Relaxed structures: R-3m RbDyO2(10-11) on F-43m GaAs(110)

2 cells of RbDyO2(10-11) on 2 of GaAs(110), with [01-1-1] along [1-1-2]; the film is strained by +4.2% and −4.6% in the plane and +0.4% along its normal. The learned potential PET-MAD placed the film on the substrate, for up to three pairs of terminations. DFT then relaxed up to 6 Å on each side of the interface, with the rest of the substrate held and the rest of the film rigid, and the same atoms of each slab alone.

The interface (24 As, 14 Dy, 24 Ga, 28 O and 14 Rb atoms), relaxed in r2SCAN+rVV10:
104
Lattice="3.9949 5.6497 0 -3.9949 5.6497 0 0 0 60.48" pbc="T T F"
As -0.008 1.229 7.396
As -0.008 6.878 7.396
Ga -2.005 8.071 8.065
Ga 1.99 8.071 8.065
Ga -0.001 0.015 9.549
Ga -0.001 5.665 9.549
As -2 4.246 9.649
As 1.995 4.246 9.649
As -0.001 1.387 11.615
As -0.001 7.037 11.615
Ga -1.998 8.46 11.647
Ga 1.997 8.46 11.647
Ga 0 0 13.629
As -1.998 4.237 13.629
As 1.997 4.237 13.629
Ga 0 5.65 13.629
As 0 1.412 15.626
Ga -1.997 2.825 15.626
Ga 1.997 2.825 15.626
As 0 7.062 15.626
Ga 0 0 17.624
As -1.998 4.237 17.624
As 1.997 4.237 17.624
Ga 0 5.65 17.624
As 0 1.412 19.621
Ga -1.997 2.825 19.621
Ga 1.997 2.825 19.621
As 0 7.062 19.621
Ga 0 0 21.619
As -1.998 4.237 21.619
As 1.997 4.237 21.619
Ga 0 5.65 21.619
As 0 1.412 23.616
Ga -1.997 2.825 23.616
Ga 1.997 2.825 23.616
As 0 7.062 23.616
As -2.002 4.238 25.603
As 2 4.217 25.642
Ga 0.004 5.629 25.555
Ga -0.005 0.014 25.66
As 0.024 7.141 27.508
Ga -1.926 2.848 27.621
As 0 1.357 27.724
Ga 1.955 2.827 27.69
Ga 0.004 5.169 28.862
As -1.942 4.134 29.706
As 1.921 4.121 29.802
Ga -0.033 11.2 29.768
Rb -0.164 7.407 31.057
O 0.017 0.538 31.516
O 1.57 8.678 32.464
Dy -0.341 2.466 32.729
Dy -2.328 5.151 32.847
Rb 2.429 4.546 33.543
O -0.278 4.626 33.479
O -2.267 7.381 33.532
Rb 0.404 7.374 34.345
O -0.876 1.959 34.817
O -2.957 4.8 34.898
Dy -0.874 4.11 35.7
Dy -2.888 6.952 35.674
O 1.128 3.468 36.488
O -0.874 6.242 36.517
Rb 1.807 6.342 37.153
Rb -0.19 9.167 37.153
O 0.459 0.786 37.827
O -1.538 3.61 37.827
Dy 0.482 2.962 38.642
Dy -1.515 5.787 38.642
O 0.504 5.133 39.458
O -1.493 7.958 39.458
Rb 3.155 5.226 40.132
Rb 1.158 8.051 40.132
O -0.19 2.494 40.805
O -2.188 5.319 40.805
Dy -0.167 4.671 41.62
Dy -2.165 7.496 41.62
O 1.852 4.017 42.436
O -0.145 6.842 42.436
Rb 2.506 6.935 43.11
Rb 0.508 9.76 43.11
O -0.84 4.203 43.783
O -2.837 7.028 43.783
Dy 1.181 3.555 44.598
Dy -0.817 6.38 44.598
O 1.203 5.726 45.414
O -0.795 8.551 45.414
Rb 3.854 5.819 46.088
Rb 1.856 8.644 46.088
O 0.537 3.072 46.742
O -1.46 5.897 46.75
Dy 0.551 5.215 47.555
Dy -1.449 8.058 47.553
O 2.625 4.588 48.383
O 0.609 7.386 48.357
Rb -0.722 1.966 49.316
Rb -2.723 4.804 49.39
O -0.041 4.722 49.71
O -2.058 7.609 49.691
Dy -0.011 6.949 50.397
Dy 2.067 4.183 50.466
O 1.852 6.202 51.349
O -0.074 8.932 51.346
Rb 1.855 8.268 53.069

The strained slab of R-3m RbDyO2(10-11) alone (14 Dy, 28 O and 14 Rb atoms), relaxed in r2SCAN+rVV10:
56
Lattice="3.9949 5.6497 0 -3.9949 5.6497 0 0 0 36" pbc="T T F"
Rb -0.526 9.335 6.973
O -0.203 0.302 8.324
O 1.698 8.88 8.342
Dy -0.416 2.339 9.166
Dy -2.308 5.235 9.232
O -0.259 4.561 9.926
O -2.278 7.474 9.888
Rb 0.404 7.359 10.312
Rb 2.39 4.568 10.377
O -0.948 1.939 11.239
O -2.925 4.801 11.264
Dy -0.875 4.125 12.067
Dy -2.872 6.971 12.066
O 1.135 3.462 12.869
O -0.862 6.287 12.857
Rb 1.811 6.358 13.527
Rb -0.187 9.183 13.527
O 0.463 0.801 14.201
O -1.535 3.626 14.201
Dy 0.486 2.978 15.016
Dy -1.512 5.802 15.016
O 0.508 5.149 15.832
O -1.49 7.974 15.832
Rb 3.159 5.242 16.506
Rb 1.161 8.067 16.506
O -0.187 2.51 17.179
O -2.184 5.335 17.179
Dy -0.164 4.686 17.994
Dy -2.161 7.511 17.994
O 1.856 4.033 18.81
O -0.142 6.858 18.81
Rb 2.51 6.951 19.484
Rb 0.512 9.775 19.484
O -0.836 4.219 20.157
O -2.834 7.044 20.157
Dy 1.185 3.57 20.972
Dy -0.813 6.395 20.972
O 1.206 5.742 21.788
O -0.791 8.567 21.788
Rb 3.858 5.835 22.462
Rb 1.86 8.659 22.462
O 0.541 3.088 23.116
O -1.456 5.913 23.124
Dy 0.555 5.23 23.929
Dy -1.446 8.074 23.927
O 0.612 7.401 24.731
O 2.629 4.603 24.757
Rb -0.718 1.982 25.69
Rb -2.719 4.82 25.764
O -0.037 4.737 26.084
O -2.054 7.625 26.065
Dy 2.071 4.198 26.84
Dy -0.008 6.965 26.771
O 1.855 6.217 27.723
O -0.07 8.948 27.72
Rb 1.859 8.284 29.443
